Relaxed point defects in Ga2Ti2O7 (P21/c)

Each is one defect in a periodic cell, named by the atoms that it adds and removes. Nearby atoms may have rearranged, and its site needn't be the most stable one. Unless it was free, the lattice is the bulk crystal's, which may come from another functional.

Ga in place of one Ti atom (Ga17O56Ti15, charge -1), loosely relaxed in r2SCAN:
88
Lattice="-1.7323 0 10.7679 9.5487 0 5.4843 -0.8662 9.8133 5.384" pbc="T T T"
O 0.233 2.203 1.835
Ga 1.163 1.825 3.523
O -0.201 2.732 4.527
O 4.973 2.659 4.627
O 2.828 4.891 4.65
O 2.128 2.105 5.267
O 1.339 7.674 5.564
Ga 0.732 3.072 6.211
O 0.612 4.903 6.174
Ga 5.964 3.062 6.292
Ti 3.32 1.141 6.369
Ti 8.58 1.141 6.371
Ti 4.987 6.076 7.119
Ti -0.289 6.056 7.153
O 7.646 0.004 7.349
O -0.67 2.238 7.26
O 4.53 2.213 7.315
Ga 2.307 7.956 7.291
O 2.419 9.789 7.346
O 1.704 2.766 7.938
O 6.891 2.769 8.01
O 3.98 4.918 8.04
O -1.291 4.901 8.085
O 0.916 7.008 8.242
O 6.128 7.027 8.28
O 0.196 0.033 8.839
Ga 0.314 1.859 8.938
O 0.139 9.812 8.862
Ga 5.538 1.814 8.981
Ti 2.967 3.749 8.954
O 3.247 7.596 8.977
Ti 8.117 3.805 9.057
O -1.105 2.702 9.949
O 2.085 4.89 9.937
Ti 4.479 8.645 9.896
Ti -0.754 8.682 9.878
O 4.138 2.715 9.974
Ga 1.832 6.7 9.994
Ga 7.062 6.724 10.032
O 7.177 4.904 10.092
O 1.239 2.129 10.674
O 6.45 2.116 10.725
O 3.443 0.013 10.799
O 3.479 9.791 10.847
O 8.664 0.063 10.878
O 0.509 7.751 10.908
O 5.673 7.679 10.99
O -0.069 4.973 11.525
Ga -0.119 3.174 11.625
Ga 5.07 3.084 11.667
O 4.941 4.91 11.653
O 2.789 7.063 11.679
O 8.014 7.096 11.721
Ti 2.426 1.153 11.755
Ti 7.637 1.171 11.837
Ga -1.123 6.058 12.492
Ti 4.036 6.058 12.635
O 3.679 2.196 12.68
Ga 1.38 7.975 12.672
Ga 6.629 7.988 12.723
O 1.575 9.802 12.744
O 0.849 2.748 13.359
O 6.035 2.764 13.394
O 3.063 4.881 13.577
O -0.031 7.104 13.642
O 5.25 7.045 13.702
O 2.39 7.584 14.337
O 4.527 9.796 14.326
Ga 4.647 1.816 14.358
O 7.6 7.622 14.396
Ti 2.015 3.728 14.463
Ti 7.233 3.751 14.487
Ti -1.536 8.644 15.179
Ga 0.96 6.718 15.33
Ti 3.6 8.646 15.294
Ga 6.231 6.743 15.448
O 6.359 4.916 15.467
O 5.62 2.123 16.073
O -2.551 9.784 16.139
O 4.793 7.658 16.392
O 4.126 4.889 16.917
O 1.969 7.118 17.004
O 7.218 7.175 17.084
Ga 5.822 7.965 18.112
O 5.886 9.802 18.179
O 7.3 4.907 18.846
O 3.641 9.804 19.683
O 6.712 7.624 19.813

Ti in place of one O atom (Ga16O55Ti17, charge +2), loosely relaxed in r2SCAN:
88
Lattice="-1.7323 0 10.7679 9.5487 0 5.4843 -0.8662 9.8133 5.384" pbc="T T T"
O 0.355 2.412 1.78
O 0.93 0.136 3.188
Ga 1.273 1.918 3.446
O -0.098 2.827 4.508
O 5.129 2.569 4.625
Ga 1.994 6.189 4.95
O 2.189 2.151 5.211
O -0.782 0.052 5.375
O 0.988 7.765 5.801
O 0.822 5.064 6.057
Ga 0.818 3.141 6.198
Ti 3.341 1.165 6.339
Ga 5.993 3.075 6.315
O 5.674 4.882 6.323
O 3.304 6.753 6.351
Ti 8.579 1.291 6.511
Ti -0.308 6.238 7.026
O -0.576 2.22 7.229
O 7.627 0.044 7.339
O 4.581 2.178 7.278
Ti 4.741 5.987 7.319
O 2.34 0.208 7.42
Ga 2.211 7.973 7.363
O 2.535 9.769 7.38
O 1.735 2.901 7.933
O 6.932 2.675 8.012
O 8.807 4.845 7.969
O 0.775 7.041 8.309
O 6.074 7.044 8.311
O 3.931 4.848 8.438
Ga 0.396 1.839 8.899
Ga 5.49 1.741 8.955
O 3.193 7.527 9.006
O 5.507 9.736 9.041
Ti 8.046 3.691 9.142
Ti 2.803 3.693 9.245
Ti -0.712 8.776 9.644
O -0.831 3.032 9.884
Ti 4.434 8.62 9.892
Ga 6.991 6.699 9.999
O 4.099 2.546 10.055
O 1.727 4.844 10.116
Ga 1.746 6.726 10.07
O 7.298 4.913 10.158
O 1.396 2.134 10.59
O 6.555 2.089 10.651
O 0.517 8.012 10.762
O 3.412 9.691 10.861
O 5.464 7.482 11.047
O 5.087 4.768 11.517
Ga 0.077 3.325 11.577
O 7.937 7.291 11.599
Ga 5.153 2.954 11.664
Ti 2.53 1.11 11.754
Ti 7.714 1.134 11.816
O 2.651 6.833 11.759
O 0.086 5.167 12.308
Ti 4.28 6.104 12.304
Ga 6.556 8.056 12.738
O 3.749 2.174 12.776
Ga 0.485 8.48 12.82
Ti -1.386 6.193 12.911
O 1.057 2.623 13.195
O 3.153 4.894 13.277
O 8.244 4.968 13.255
O 6.185 2.665 13.373
Ti 1.565 6.133 13.42
O 5.212 7.017 13.661
Ti 2.367 3.502 14.2
O 4.492 9.734 14.243
O 7.562 7.631 14.348
O -0.671 9.76 14.26
Ga 4.872 1.727 14.42
Ti 7.359 3.812 14.352
O 2.336 7.453 14.4
O 1.373 4.741 15.027
Ti 3.591 8.568 15.214
O 6.426 4.922 15.333
Ti -1.742 8.722 15.315
Ga 6.226 6.74 15.39
O 7.709 0.238 16.081
O 5.74 2.243 16.119
O 4.806 7.638 16.336
O 2.647 9.683 16.259
O 7.176 7.102 17.11
Ga 5.689 7.961 18.045
O 5.96 9.762 18.173
O 6.867 7.467 19.719

Ti in place of one O atom (Ga16O55Ti17, charge +4), loosely relaxed in r2SCAN:
88
Lattice="-1.7323 0 10.7679 9.5487 0 5.4843 -0.8662 9.8133 5.384" pbc="T T T"
O 0.366 2.337 1.777
O 3.373 0.073 1.981
O 1.049 0.095 3.369
Ga 1.273 1.899 3.444
O -0.053 2.815 4.522
O 5.096 2.647 4.569
O 2.368 2.376 5.128
Ga 2.383 6.352 5.197
O 1.209 7.755 5.672
O 0.983 5.125 6.093
Ga 0.872 3.213 6.186
Ti 3.309 1.2 6.345
Ga 5.984 3.04 6.303
O 5.654 4.852 6.291
Ti 8.542 1.269 6.488
O 3.498 6.883 6.557
Ti -0.22 6.234 6.996
O -0.538 2.267 7.21
O 2.186 0.226 7.291
O 4.562 2.183 7.285
O 7.606 0.034 7.35
Ti 4.881 5.942 7.428
Ga 2.271 8.104 7.469
O -1.242 4.995 7.726
O 1.789 2.912 7.913
O 8.791 4.79 7.922
O 6.931 2.639 8.006
O 6.192 7.03 8.335
O 0.809 7.128 8.274
O 4.055 4.84 8.55
Ga 5.494 1.675 8.93
Ga 0.407 1.888 8.88
Ti 8.06 3.639 9.142
O 3.19 7.619 9.112
O 5.497 9.719 9.096
Ti 2.845 3.678 9.255
Ti -0.71 8.714 9.708
O -0.853 3.04 9.87
Ga 1.74 6.737 10.025
Ga 7.08 6.67 10.014
Ti 4.471 8.638 10.019
O 4.113 2.489 10.059
O 1.81 4.883 10.1
O 7.339 4.877 10.161
O 6.602 2.003 10.615
O 1.402 2.203 10.577
O 0.423 7.812 10.846
O -1.593 9.8 10.873
O 3.456 9.734 10.969
O 5.537 7.409 11.085
O 8.069 7.342 11.547
Ga 5.211 2.849 11.647
Ga 0.03 3.302 11.565
O 5.156 4.674 11.648
Ti 2.564 1.139 11.692
O 2.686 6.816 11.8
Ti 7.752 1.128 11.852
O 0.031 5.213 12.22
Ti 4.309 5.995 12.365
O 3.84 2.052 12.718
Ga 6.596 8.036 12.703
Ti -1.551 6.223 12.801
Ga 0.26 8.574 12.951
Ti 1.525 6.118 13.114
O 1.056 2.701 13.205
O 6.25 2.599 13.357
O 3.021 4.875 13.368
O 5.151 7.013 13.654
O 4.328 9.678 14.18
Ti 7.38 3.821 14.281
O 7.522 7.642 14.34
O -0.709 9.794 14.264
Ga 4.84 1.729 14.382
Ti 2.099 3.57 14.416
O 1.921 7.392 14.477
O 0.936 5.013 14.763
Ti 3.429 8.501 15.129
O 6.397 4.911 15.236
Ga 6.138 6.724 15.322
Ti -1.738 8.682 15.33
O 7.702 0.178 16.108
O 5.686 2.199 16.101
O 2.542 9.605 16.194
O 4.689 7.641 16.269
O 7.033 7.09 17.037
Ga 5.571 8.027 17.935
O 5.978 9.756 18.217
O 7.021 7.361 19.708

Ti in place of one O atom (Ga16O55Ti17, charge +6), loosely relaxed in r2SCAN:
88
Lattice="-1.7323 0 10.7679 9.5487 0 5.4843 -0.8662 9.8133 5.384" pbc="T T T"
O 0.443 2.269 1.694
Ga 1.239 1.944 3.385
O 1.167 0.126 3.592
O -0.063 2.766 4.535
O 4.978 2.549 4.641
O 2.411 2.743 5.083
Ga 2.137 6.144 5.448
O 1.197 7.75 5.745
Ti 3.472 1.496 6.079
Ga 0.797 3.155 6.241
O 0.794 5.067 6.163
Ti 8.609 1.242 6.384
Ga 6.058 3.123 6.363
O 5.513 4.867 6.413
O 3.449 6.823 6.55
O 2.133 0.666 6.922
Ti -0.371 6.228 7.143
O -0.566 2.183 7.218
O 4.543 2.271 7.285
O 7.694 0.079 7.369
Ga 2.243 8.13 7.426
Ti 4.757 5.945 7.573
O 8.584 4.608 7.878
O 1.684 3.033 8.005
O 6.852 2.635 8.06
O 6.205 7.037 8.342
O 0.829 7.074 8.329
O 3.849 4.897 8.732
Ga 5.44 1.687 8.938
Ga 0.378 1.852 8.891
O 3.221 7.593 9.035
O 5.391 9.733 9.223
Ti 7.942 3.541 9.292
Ti 2.734 3.611 9.399
Ti -0.637 8.705 9.825
O -0.868 3.01 9.895
Ga 1.799 6.582 9.929
Ga 7.157 6.693 10.002
O 4.085 2.429 10.096
Ti 4.436 8.558 10.059
O 7.356 4.898 10.222
O 1.626 4.769 10.373
O 6.626 2.037 10.623
O 1.446 2.198 10.592
O -1.718 9.724 10.815
O 0.632 7.796 10.973
O 5.551 7.369 11.06
O 3.305 9.525 11.148
Ga 0.108 3.366 11.511
O 2.85 6.799 11.609
O 8.024 7.313 11.621
Ti 2.594 1.088 11.654
Ga 5.209 2.801 11.691
O 5.212 4.618 11.688
Ti 7.716 1.066 11.874
Ga 1.802 8.738 12.115
O -0.076 5.306 12.343
Ti 4.456 6.032 12.28
O 1.613 0.107 12.739
O 3.826 2.005 12.738
Ga 6.661 8.093 12.758
Ti -1.782 6.045 12.874
Ti 1.587 6.032 12.984
O 1.033 2.861 13.245
O 3.019 4.901 13.313
O 8.201 4.945 13.306
O 6.225 2.537 13.393
O 5.247 7.044 13.62
O 1.93 7.758 13.758
O 4.282 9.702 14.118
Ga 4.798 1.718 14.411
Ti 7.29 3.761 14.378
O 7.649 7.609 14.375
O -0.551 9.81 14.363
Ti 2.065 3.647 14.497
O 1.099 5.325 14.763
Ti 3.392 8.494 15.008
O 6.298 4.883 15.292
Ga 6.174 6.711 15.309
Ti -1.593 8.73 15.266
O 7.639 0.11 15.982
O 5.669 2.252 16.1
O 4.649 7.637 16.14
O 2.488 9.501 16.138
O 6.929 7.026 17.082
Ga 5.434 8.023 17.807
O 5.902 9.706 18.226
O 7.223 7.188 19.8

Ti in place of one O atom (Ga16O55Ti17, charge -2), loosely relaxed in r2SCAN:
88
Lattice="-1.7323 0 10.7679 9.5487 0 5.4843 -0.8662 9.8133 5.384" pbc="T T T"
O 0.378 2.226 1.75
O 1.24 0.057 3.381
Ga 1.228 1.878 3.478
O 5.147 2.514 4.592
O -0.135 2.707 4.578
Ga 1.739 6.34 4.913
O -0.786 0.004 5.223
O 2.287 2.312 5.227
O 0.665 5.072 6.148
O 0.708 7.866 6.059
Ti 8.727 1.176 6.201
Ga 6.026 3.081 6.236
Ga 0.816 3.168 6.23
O 5.515 4.87 6.208
Ti 3.393 1.133 6.253
O 3.146 6.856 6.337
O 7.826 0.025 7.215
O -0.499 2.097 7.244
O 4.609 2.136 7.213
Ti 4.616 6.034 7.202
Ti -0.398 6.232 7.178
O 2.357 0.164 7.277
Ga 2.078 8.075 7.395
O 6.902 2.789 7.954
O 1.724 2.936 7.967
O -1.286 4.869 7.999
O 9.096 4.847 8.26
O 3.864 4.872 8.342
O 5.876 7.065 8.263
O 0.71 7.103 8.446
Ga 5.54 1.744 8.885
Ga 0.415 1.901 8.983
O 3.141 7.583 8.969
Ti 8.086 3.723 9.111
O 0.605 0.101 9.308
Ti 2.809 3.73 9.257
Ti -0.598 8.663 9.662
Ti 4.502 8.595 9.785
O 4.147 2.549 9.963
O -0.885 2.937 9.986
Ga 6.929 6.668 10.008
O 1.763 4.916 10.066
O 7.114 4.855 10.064
Ga 1.781 6.768 10.1
O 6.58 2.065 10.613
O 1.494 2.356 10.652
O 3.46 9.686 10.738
O 0.459 7.88 10.895
O 5.477 7.566 11.017
O 4.949 4.755 11.505
Ti 2.648 1.088 11.551
Ga 5.209 2.964 11.601
Ti 7.794 1.102 11.716
Ga 0.07 3.322 11.687
O 2.698 6.795 11.739
O 7.759 7.011 11.731
O 0.122 5.135 12.266
Ti 4.189 5.989 12.522
O 3.875 2.019 12.607
Ga 6.515 8.079 12.741
Ti -1.264 6.459 13.103
Ga 0.512 8.445 13.089
O 0.976 2.686 13.329
O 6.181 2.744 13.349
Ti 1.581 5.95 13.258
O 3.257 4.776 13.592
O 5.2 7.114 13.724
O 4.643 9.736 14.098
Ga 4.816 1.764 14.321
O 2.391 7.485 14.253
O 7.593 7.601 14.345
Ti 2.093 3.608 14.508
Ti 7.264 3.777 14.511
Ti 3.679 8.502 15.017
Ti -1.505 8.599 15.118
O 1.15 4.955 15.175
O 6.319 4.958 15.411
Ga 6.266 6.789 15.474
O 7.66 0.129 15.716
O 5.807 2.301 16.016
O 2.707 9.684 15.996
O 4.761 7.649 16.341
O 7.121 7.11 17.17
O 0.906 9.811 18
Ga 5.639 7.95 18.09
O 6.004 9.768 18.059
O 3.841 9.753 19.743
O 6.6 7.487 19.756

Ti in place of one O atom (Ga16O55Ti17, charge -4), loosely relaxed in r2SCAN:
88
Lattice="-1.7323 0 10.7679 9.5487 0 5.4843 -0.8662 9.8133 5.384" pbc="T T T"
O 0.136 2.366 2.013
O -0.309 4.979 2.861
Ga 1.058 1.212 3.398
O 5.044 2.568 4.645
O -0.149 2.637 4.655
O 2.517 2.584 5.284
O 1.174 7.708 5.336
Ti 3.587 1.212 6.051
Ga 0.926 3.145 6.18
Ga 6.113 3.028 6.262
O 5.831 4.836 6.349
O 0.61 4.951 6.356
Ti 8.468 1.048 6.715
Ti 0.3 8.886 6.896
O 2.543 0.189 7.043
O -0.459 2.119 7.145
O 4.79 2.014 7.232
Ga 2.756 8.329 7.231
Ti 4.863 6.003 7.262
Ti -0.427 5.933 7.379
O 1.761 2.919 7.939
O 7.048 2.67 8.036
O 3.831 4.8 8.073
O 6.054 7.028 8.374
O 0.601 7.115 8.39
O 0.406 0.147 8.892
Ga 0.405 1.951 8.865
O 3.464 7.433 8.908
Ga 5.583 1.785 8.981
Ti 8.268 3.678 9.136
Ti 2.841 3.768 9.212
O 5.049 0.071 9.376
Ti -0.616 8.58 9.439
Ti 4.751 8.523 9.789
O -0.99 2.635 9.986
O 4.262 2.773 9.955
Ga 1.951 6.888 9.961
O 7.311 4.841 10.145
O 2.031 5.085 10.07
Ga 7.202 6.656 10.098
O 8.714 0.011 10.421
O 1.554 2.527 10.445
O 3.612 9.688 10.546
O 6.564 2.111 10.712
O 0.628 7.932 10.794
O 5.798 7.563 11.029
O 8.539 9.761 10.951
O -0.351 4.892 11.504
Ti 7.922 1.113 11.579
Ga 5.147 3.01 11.687
Ga -0.174 3.058 11.681
O 4.904 4.832 11.719
O 2.822 7.114 11.768
O 8.142 7.174 11.835
O 0.458 0.698 11.903
Ti 2.126 1.475 11.858
Ti -1.182 6.079 12.523
Ga 1.43 8.183 12.575
O 3.775 2.102 12.667
Ti 3.963 5.961 12.721
Ga 6.556 7.94 12.797
O 6.353 9.767 12.825
O 1.152 2.845 13.121
O 6.077 2.732 13.437
O -0.013 7.24 13.431
O 8.081 4.687 13.655
O 5.147 6.997 13.74
O 3.089 4.898 13.839
Ga 4.684 1.754 14.341
O 7.482 7.441 14.421
O 2.213 7.857 14.385
Ti 1.869 3.705 14.618
Ti 7.106 3.607 14.716
Ti -1.616 8.837 15.044
O 0.767 5.027 15.094
Ga 0.836 6.822 15.233
Ga 6.068 6.709 15.471
O 6.206 4.873 15.566
Ti 3.294 8.68 15.665
O 5.788 2.153 16.07
O 4.69 7.665 16.484
O 2.214 9.632 16.834
O 2.015 7.007 16.885
O 7.038 7.035 17.128
O 6.247 9.763 18.055
Ga 5.713 8.004 18.153
O 3.965 9.732 19.627
O 6.674 7.612 19.785

Ti in place of one O atom (Ga16O55Ti17, charge +3, atomic moments summing to 0.8 μB), loosely relaxed in r2SCAN:
88
Lattice="-1.7323 0 10.7679 9.5487 0 5.4843 -0.8662 9.8133 5.384" pbc="T T T"
O 0.35 2.365 1.781
O 3.331 0.028 1.948
O 0.958 0.104 3.251
Ga 1.278 1.893 3.451
O -0.082 2.826 4.503
O 5.091 2.635 4.622
O 2.226 2.174 5.198
Ga 2.275 6.151 5.241
O -0.792 0.045 5.408
O 1.174 7.668 5.65
O 0.922 5.055 6.082
Ga 0.837 3.129 6.189
Ga 5.987 3.048 6.339
O 5.715 4.866 6.338
Ti 3.327 1.168 6.366
Ti 8.581 1.256 6.482
O 3.455 6.817 6.504
Ti -0.264 6.222 7.004
O -0.578 2.238 7.224
O 7.626 0.041 7.345
O 4.557 2.189 7.304
O 2.308 0.192 7.415
Ti 4.864 5.953 7.416
Ga 2.25 8.05 7.409
O 1.751 2.898 7.925
O 6.91 2.653 8.039
O 0.804 7.083 8.253
O 6.151 7.054 8.342
O 4.018 4.834 8.512
Ga 0.391 1.859 8.885
Ga 5.463 1.704 8.971
O 5.47 9.753 9.032
Ti 8.056 3.673 9.13
O 3.19 7.605 9.05
Ti 2.812 3.69 9.249
Ti -0.743 8.753 9.673
O -0.865 3.017 9.877
Ga 7.066 6.694 10.005
Ti 4.46 8.641 9.952
O 4.066 2.509 10.09
O 1.764 4.886 10.072
Ga 1.743 6.759 10.052
O 7.364 4.91 10.173
O 1.381 2.176 10.577
O 6.537 2.057 10.653
O 0.442 7.922 10.789
O 3.467 9.721 10.932
O 5.532 7.462 11.054
O 5.112 4.749 11.524
Ga 0.032 3.306 11.571
O 8.041 7.333 11.57
Ti 2.529 1.155 11.729
Ga 5.148 2.937 11.671
O 2.693 6.867 11.73
Ti 7.703 1.138 11.833
O 0.056 5.173 12.224
Ti 4.301 6.091 12.289
Ga 6.584 8.047 12.718
O 3.715 2.213 12.797
Ti -1.467 6.187 12.783
Ga 0.386 8.519 12.925
O 1.044 2.66 13.2
O 8.277 4.972 13.225
Ti 1.539 6.154 13.245
O 3.145 4.92 13.301
O 6.181 2.644 13.368
O 5.184 7.031 13.645
Ti 2.314 3.553 14.212
O 4.375 9.7 14.23
O -0.677 9.765 14.239
Ti 7.36 3.812 14.312
O 7.542 7.619 14.33
Ga 4.835 1.748 14.422
O 2.085 7.419 14.503
O 1.167 4.856 14.885
Ti 3.476 8.534 15.205
O 6.413 4.915 15.282
Ga 6.156 6.732 15.338
Ti -1.71 8.671 15.297
O 7.746 0.173 16.096
O 5.703 2.207 16.124
O 4.733 7.631 16.312
O 2.62 9.669 16.29
O 7.108 7.114 17.032
Ga 5.652 7.994 17.986
O 5.961 9.762 18.207
O 7.048 4.82 18.682
O 6.954 7.416 19.682

Ti in place of one O atom (Ga16O55Ti17, charge +1, atomic moments summing to 0.9 μB), loosely relaxed in r2SCAN:
88
Lattice="-1.7323 0 10.7679 9.5487 0 5.4843 -0.8662 9.8133 5.384" pbc="T T T"
O 0.328 2.363 1.792
O 1.003 0.098 3.249
Ga 1.247 1.895 3.47
O -0.123 2.788 4.527
O 5.091 2.556 4.625
Ga 1.93 6.222 4.941
O 2.194 2.176 5.216
O -0.815 0.038 5.332
O 0.935 7.789 5.858
O 0.786 5.07 6.068
Ga 0.803 3.152 6.195
Ti 3.344 1.187 6.338
Ga 5.977 3.091 6.301
O 5.671 4.897 6.253
O 3.279 6.776 6.337
Ti 8.547 1.295 6.5
Ti -0.325 6.229 7.06
O -0.571 2.194 7.222
O 4.576 2.206 7.283
Ti 4.756 6.016 7.256
O 2.56 9.763 7.338
O 7.66 0.036 7.369
O 2.327 0.266 7.438
Ga 2.196 7.978 7.375
O 1.728 2.907 7.917
O 6.935 2.711 7.995
O 8.975 4.867 8.094
O 0.779 7.031 8.331
O 6.056 7.04 8.288
O 3.968 4.865 8.374
Ga 0.403 1.838 8.893
Ga 5.509 1.759 8.957
O 3.186 7.546 9.013
O 5.483 9.747 9.047
Ti 8.078 3.731 9.116
Ti 2.841 3.714 9.186
Ti -0.694 8.741 9.667
O -0.858 2.975 9.891
Ti 4.428 8.622 9.908
O 4.102 2.567 10.041
O 1.79 4.856 10.042
Ga 6.969 6.698 9.997
O 7.251 4.906 10.136
Ga 1.752 6.724 10.075
O 1.388 2.128 10.588
O 6.53 2.081 10.662
O 0.514 7.977 10.795
O 3.399 9.688 10.883
O 5.473 7.511 11.057
O 5.071 4.791 11.531
Ga 0.056 3.266 11.587
O 7.923 7.251 11.621
Ti 2.561 1.087 11.699
Ga 5.145 2.973 11.659
Ti 7.711 1.124 11.795
O 2.654 6.8 11.753
O 0.139 5.077 12.187
Ti 4.24 6.076 12.379
Ga 6.556 8.047 12.742
O 3.746 2.161 12.753
Ti -1.217 6.228 12.896
Ga 0.493 8.533 12.933
O 1.021 2.592 13.224
O 3.165 4.85 13.323
O 8.248 4.931 13.283
O 6.161 2.684 13.376
Ti 1.493 6.128 13.409
O 5.219 7.041 13.689
Ti 2.306 3.492 14.217
O 4.529 9.756 14.208
O 2.399 7.498 14.323
O 7.601 7.592 14.334
O -0.67 9.764 14.299
Ga 4.835 1.74 14.399
Ti 7.346 3.793 14.375
O 1.322 4.761 15.016
Ti 3.644 8.548 15.161
Ti -1.77 8.719 15.335
O 6.436 4.919 15.358
Ga 6.272 6.742 15.426
O 7.665 0.242 16.066
O 5.706 2.248 16.104
O 2.679 9.683 16.202
O 4.832 7.635 16.342
O 7.218 7.118 17.119
Ga 5.731 7.942 18.058
O 5.957 9.765 18.157
O 6.779 7.529 19.758

Ti in place of one O atom (Ga16O55Ti17, charge +5, atomic moments summing to 0.9 μB), loosely relaxed in r2SCAN:
88
Lattice="-1.7323 0 10.7679 9.5487 0 5.4843 -0.8662 9.8133 5.384" pbc="T T T"
O 0.392 2.202 1.732
Ga 1.23 1.933 3.419
O 1.229 0.117 3.659
O -0.082 2.784 4.536
O 4.963 2.604 4.616
O 2.373 2.755 5.134
Ga 2.082 6.187 5.442
O 1.216 7.82 5.757
Ti 3.458 1.482 6.064
O 0.769 5.113 6.236
Ga 6.026 3.13 6.32
Ga 0.785 3.201 6.255
Ti 8.566 1.215 6.383
O 5.511 4.884 6.407
O 3.448 6.83 6.512
O 2.194 0.608 6.959
O -0.558 2.164 7.194
O 4.53 2.273 7.26
Ti -0.4 6.231 7.272
O 7.688 0.049 7.395
Ga 2.28 8.152 7.42
Ti 4.752 5.971 7.555
O 8.52 4.601 7.852
O 6.835 2.61 8.028
O 1.651 3.051 8.038
O 6.22 7.044 8.333
O 0.887 7.104 8.368
O 3.823 4.893 8.665
Ga 5.417 1.671 8.901
Ga 0.365 1.859 8.894
O 0.291 0.01 8.985
O 3.316 7.597 8.99
O 5.429 9.776 9.201
Ti 7.915 3.525 9.268
Ti 2.737 3.636 9.416
O -0.906 2.955 9.917
Ga 1.913 6.62 9.932
Ti -0.566 8.663 9.85
Ga 7.17 6.68 10.009
Ti 4.512 8.574 10.046
O 4.073 2.424 10.055
O 7.329 4.877 10.204
O 1.73 4.833 10.442
O 6.619 2.033 10.604
O 1.42 2.23 10.612
O -1.713 9.688 10.767
O 0.69 7.767 11.023
O 5.647 7.432 11.051
O 3.352 9.547 11.097
O 5.089 4.638 11.538
Ti 2.581 1.09 11.633
Ga 0.029 3.306 11.558
O 2.953 6.873 11.593
O 8.084 7.261 11.64
Ga 5.209 2.827 11.656
Ti 7.745 1.053 11.82
O -0.179 5.186 12.241
Ga 1.93 8.685 12.156
Ti 4.384 5.961 12.387
O 3.835 1.988 12.674
Ga 6.68 8.058 12.722
O 1.626 0.131 12.763
Ti -1.789 6.003 12.858
Ti 1.537 5.956 12.886
O 0.982 2.858 13.274
O 6.162 2.618 13.39
O 3.098 4.926 13.433
O 8.174 4.902 13.364
O 5.321 7.024 13.618
O 2.008 7.714 13.784
O 4.251 9.69 14.097
O 7.747 7.559 14.348
Ga 4.722 1.778 14.392
Ti 7.239 3.746 14.446
Ti 1.971 3.751 14.514
O 0.921 5.344 14.727
Ti 3.373 8.476 15.007
Ga 6.213 6.737 15.311
Ti -1.602 8.722 15.265
O 6.299 4.906 15.366
O 7.601 0.068 15.994
O 5.672 2.268 16.085
O 4.673 7.654 16.137
O 2.448 9.494 16.122
O 6.958 7.053 17.087
Ga 5.449 8.034 17.808
O 5.935 9.724 18.202
O 7.24 7.167 19.807

Ti in place of one O atom (Ga16O55Ti17, charge -1, atomic moments summing to 0.9 μB), loosely relaxed in r2SCAN:
88
Lattice="-1.7323 0 10.7679 9.5487 0 5.4843 -0.8662 9.8133 5.384" pbc="T T T"
O 0.376 2.24 1.753
O -0.398 4.868 2.762
O 1.198 0.046 3.372
Ga 1.246 1.865 3.471
O 5.135 2.51 4.607
O -0.116 2.702 4.574
Ga 1.781 6.297 4.889
O 2.307 2.291 5.205
O 0.749 7.842 6
O 0.715 5.055 6.109
Ti 8.689 1.187 6.247
Ga 0.835 3.138 6.22
O 5.565 4.872 6.196
Ti 3.391 1.14 6.277
Ga 6.028 3.081 6.266
O 3.171 6.837 6.316
Ti -0.378 6.201 7.131
O 7.763 0.013 7.207
O 4.611 2.151 7.236
Ti 4.651 6.027 7.184
O 2.32 0.209 7.289
O -0.505 2.111 7.259
Ga 2.099 8.049 7.372
O 6.936 2.775 7.963
O 1.74 2.925 7.95
O 3.907 4.87 8.332
O 5.89 7.053 8.272
O 0.7 7.081 8.392
Ga 5.555 1.761 8.906
Ga 0.421 1.913 8.981
O 3.125 7.591 8.973
Ti 8.136 3.733 9.095
Ti 2.834 3.726 9.228
O 0.579 0.089 9.296
Ti -0.618 8.656 9.682
Ti 4.478 8.575 9.827
O 4.153 2.558 9.988
O -0.875 2.973 9.98
O 1.778 4.905 10.029
Ga 6.929 6.658 10.009
O 7.17 4.856 10.061
Ga 1.759 6.751 10.07
O 6.584 2.052 10.626
O 1.486 2.343 10.649
O -1.631 9.806 10.673
O 3.47 9.658 10.814
O 0.437 7.816 10.872
O 5.448 7.49 11.038
O 5.04 4.736 11.523
Ti 2.623 1.096 11.589
Ga 5.211 2.929 11.623
Ti 7.789 1.099 11.744
Ga 0.065 3.329 11.676
O 2.715 6.758 11.719
O 7.784 7.045 11.723
O 0.136 5.161 12.249
Ti 4.247 6.002 12.44
O 3.854 2.034 12.652
Ga 6.517 8.054 12.759
Ti -1.249 6.497 13.082
Ti 1.559 6.029 13.215
Ga 0.48 8.537 13.235
O 0.991 2.698 13.314
O 6.184 2.712 13.365
O 8.268 4.868 13.433
O 3.221 4.826 13.492
O 5.158 7.1 13.719
O 4.604 9.751 14.144
O 2.26 7.608 14.205
Ga 4.83 1.734 14.345
O 7.546 7.623 14.369
Ti 2.17 3.582 14.452
Ti 7.275 3.78 14.488
Ti 3.631 8.525 15.026
O 1.247 4.929 15.124
Ti -1.576 8.615 15.166
O 6.332 4.963 15.375
Ga 6.226 6.793 15.487
O 7.649 0.167 15.74
O 5.792 2.303 16.029
O 2.679 9.686 16.037
O 4.705 7.64 16.339
O 7.085 7.12 17.176
O 0.866 9.81 18.012
Ga 5.613 7.963 18.09
O 5.978 9.775 18.084
O 6.604 7.493 19.765
O 3.821 9.729 19.786
